Relaxed crystal structures

CsS3 (P-1), relaxed in PBE:
{"group": "P-1", "cell": {"a": 4.95, "b": 9.672, "c": 11.616, "alpha": 85.32, "beta": 84.28, "gamma": 89.29}, "sites": [["Cs", "2i", 0.0308, 0.3189, 0.406], ["Cs", "2i", 0.1318, 0.6846, 0.1161], ["S", "2i", 0.1888, 0.0185, 0.7124], ["S", "2i", 0.3876, 0.2096, 0.1416], ["S", "2i", 0.3401, 0.9555, 0.873], ["S", "2i", 0.4257, 0.612, 0.8236], ["S", "2i", 0.4395, 0.3476, 0.6493], ["S", "2i", 0.4605, 0.1447, 0.6058]]}

Cs2GaAlS4 (C2), relaxed in PBE:
{"group": "C2", "cell": {"a": 7.716, "b": 12.472, "c": 5.895, "beta": 112.27}, "sites": [["Cs", "2a", 0, 0.355, 0], ["Cs", "2b", 0, 0.6451, 0.5], ["Ga", "2a", 0, 0.9968, 0], ["Al", "2b", 0, 0.0033, 0.5], ["S", "4c", 0.176, 0.0982, 0.8388], ["S", "4c", 0.8231, 0.9026, 0.6527]]}

Cs2Al2S3I2 (P-43m), relaxed in PBE:
{"group": "P-43m", "cell": {"a": 9.328}, "sites": [["Cs", "4e", 0.7288, 0.7288, 0.7288], ["Al", "4e", 0.1289, 0.1289, 0.1289], ["I", "4e", 0.2955, 0.2955, 0.2955], ["S", "6f", 0.2871, 0, 0]]}

Cs2Al2S3Br2 (P-43m), relaxed in PBE:
{"group": "P-43m", "cell": {"a": 9.016}, "sites": [["Cs", "4e", 0.7208, 0.7208, 0.7208], ["Al", "4e", 0.1338, 0.1338, 0.1338], ["Br", "4e", 0.2913, 0.2913, 0.2913], ["S", "6f", 0.2965, 0, 0]]}

Cs2Al2S3Br2 (R32), relaxed in PBE:
{"group": "R32", "cell": {"a": 6.576, "c": 28.643}, "sites": [["Cs", "6c", 0, 0, 0.0949], ["Br", "6c", 0, 0, 0.228], ["Al", "6c", 0, 0, 0.3153], ["S", "9d", 0.3372, 0, 0]]}

Cs3Al2S4Br (C2/m), relaxed in PBE:
{"group": "C2/m", "cell": {"a": 5.732, "b": 17.836, "c": 7.671, "beta": 105.98}, "sites": [["Cs", "2a", 0, 0, 0], ["Cs", "4h", 0.5, 0.1461, 0.5], ["Br", "2c", 0, 0, 0.5], ["Al", "4g", 0, 0.2514, 0], ["S", "8j", 0.8166, 0.181, 0.1696]]}

Cs2Al2S3Br2 (P-1), relaxed in PBE:
{"group": "P-1", "cell": {"a": 7.634, "b": 7.417, "c": 15.388, "alpha": 95.39, "beta": 117.11, "gamma": 60.72}, "sites": [["Cs", "2i", 0.5587, 0.224, 0.3453], ["Cs", "2i", 0.686, 0.6717, 0.1027], ["Al", "2i", 0.0439, 0.9833, 0.1014], ["Al", "2i", 0.1086, 0.9544, 0.2993], ["S", "2i", 0.0282, 0.2213, 0.0126], ["S", "2i", 0.7814, 0.1297, 0.1592], ["S", "2i", 0.3707, 0.8187, 0.2487], ["Br", "2i", 0.1485, 0.1726, 0.4199], ["Br", "2i", 1.1, 0.6953, 0.3751]]}
